Relaxed structures from a DFT study of gaseous HfH(NMe2)3; name: tris(dimethylamido)hydridohafnium

They can include metastable forms and fragments. An ion may have rearranged or come apart. Learned potentials proposed many of the starting structures.

The cation of HfH(NMe2)3 (6 C, 19 H, 1 Hf and 3 N atoms, charge +1, doublet), relaxed in ωB97X-D3(BJ):
29
pbc="F F F"
Hf 0.648 0.669 -0.031
H 1.241 2.424 -0.277
C 0.853 0.317 -2.858
N 0.72 -0.491 -1.649
C 0.696 -1.923 -1.883
H 1.79 0.096 -3.396
H 0.006 0.153 -3.547
H 0.877 1.397 -2.605
H -0.147 -2.204 -2.538
H 1.629 -2.262 -2.366
H 0.59 -2.467 -0.932
C -2.198 1.92 -0.619
N -1.552 0.806 0.031
C -2.424 -0.185 0.605
H -2.836 1.554 -1.443
H -1.456 2.63 -1.013
H -2.855 2.446 0.097
H -3.042 0.28 1.396
H -3.115 -0.573 -0.165
H -1.846 -1.01 1.04
C 1.083 -1.56 2.193
N 1.116 -0.199 1.69
C 1.643 0.784 2.635
H 0.452 -1.636 3.096
H 2.094 -1.916 2.455
H 0.674 -2.243 1.431
H 2.688 0.565 2.913
H 1.034 0.831 3.554
H 1.639 1.799 2.183

The anion of HfH(NMe2)3 (6 C, 19 H, 1 Hf and 3 N atoms, charge -1, doublet), relaxed in ωB97X-D3(BJ):
29
pbc="F F F"
Hf -0.369 1.033 0.243
H -1.077 2.345 1.489
C 0.436 1.297 -2.951
N 0.296 0.598 -1.702
C 0.74 -0.775 -1.814
H 1.493 1.319 -3.307
H -0.164 0.828 -3.766
H 0.096 2.337 -2.835
H 1.813 -0.856 -2.103
H 0.627 -1.304 -0.85
H 0.161 -1.352 -2.57
C 2.736 0.503 0.746
N 1.399 0.579 1.274
C 1.343 0.236 2.672
H 3.167 -0.522 0.829
H 3.439 1.184 1.276
H 2.741 0.784 -0.319
H 0.31 0.322 3.055
H 1.969 0.908 3.301
H 1.685 -0.806 2.873
C -2.566 -1.084 -0.698
N -1.926 -0.364 0.372
C -2.42 -0.757 1.668
H -3.669 -0.938 -0.705
H -2.394 -2.184 -0.632
H -2.181 -0.742 -1.672
H -1.936 -0.166 2.465
H -3.515 -0.589 1.773
H -2.236 -1.834 1.889
